Relaxed structures: Fm-3m VN(100) on Fm-3m Ac(100)

2 cells of VN(100) on 1 of Ac(100), with [010] along [011]; the film is strained by −2.4% and −2.4% in the plane and +1.6% along its normal. The learned potential PET-MAD placed the film on the substrate, for up to three pairs of terminations. DFT then relaxed up to 6 Å on each side of the interface, with the rest of the substrate held and the rest of the film rigid, and the same atoms of each slab alone.

The interface (5 Ac, 12 N and 12 V atoms), relaxed in r2SCAN+rVV10:
29
Lattice="4.0002 0 0 0 4.0002 0 0 0 38.4" pbc="T T F"
Ac 3.998 0.007 7.17
Ac 2.001 2.006 9.776
Ac 0 0 12.461
Ac 2.005 2.011 15.183
Ac 0.011 0.023 18.04
N 0.042 0.148 20.563
N 2.052 2.169 20.593
V 2.036 0.177 20.951
V 0.056 2.138 20.953
V 0.07 0.173 22.732
V 2.033 2.151 22.762
N 2.067 0.152 22.875
N 0.037 2.174 22.876
N 0.068 0.164 24.892
N 2.034 2.161 24.891
V 2.077 0.155 25.076
V 0.024 2.16 25.072
V 0.056 0.16 27.02
N 2.057 0.16 27.02
N 0.056 2.16 27.02
V 2.057 2.16 27.02
N 0.059 0.154 29.072
N 2.06 2.155 29.072
V 2.059 0.154 29.223
V 0.059 2.155 29.223
V 0.055 0.163 31.026
V 2.055 2.163 31.026
N 2.058 0.164 31.303
N 0.058 2.164 31.303

The slab of Fm-3m Ac(100) alone (5 Ac atoms), relaxed in r2SCAN+rVV10:
5
Lattice="4.0002 0 0 0 4.0002 0 0 0 24" pbc="T T F"
Ac 3.998 0.007 6.717
Ac 2.001 2.006 9.323
Ac 0 0 12.007
Ac 2.002 1.996 14.712
Ac 0.003 3.993 17.353

The strained slab of Fm-3m VN(100) alone (12 N and 12 V atoms), relaxed in r2SCAN+rVV10:
24
Lattice="4.0002 0 0 0 4.0002 0 0 0 24" pbc="T T F"
N 0.046 0.275 6.667
N 2.024 2.273 6.667
V 2.053 0.27 6.972
V 0.016 2.275 6.973
V 3.948 0.278 8.785
V 2.126 2.286 8.785
N 1.97 0.283 8.906
N 0.104 2.278 8.907
N 3.994 0.275 10.924
N 2.079 2.271 10.924
V 1.973 0.266 11.072
V 0.102 2.272 11.072
V 0.035 0.286 13.029
N 2.035 0.286 13.029
N 0.035 2.286 13.029
V 2.035 2.286 13.029
N 0.038 0.281 15.081
N 2.038 2.281 15.081
V 2.037 0.281 15.232
V 0.037 2.281 15.232
V 0.033 0.289 17.034
V 2.033 2.289 17.034
N 2.036 0.29 17.311
N 0.036 2.29 17.311
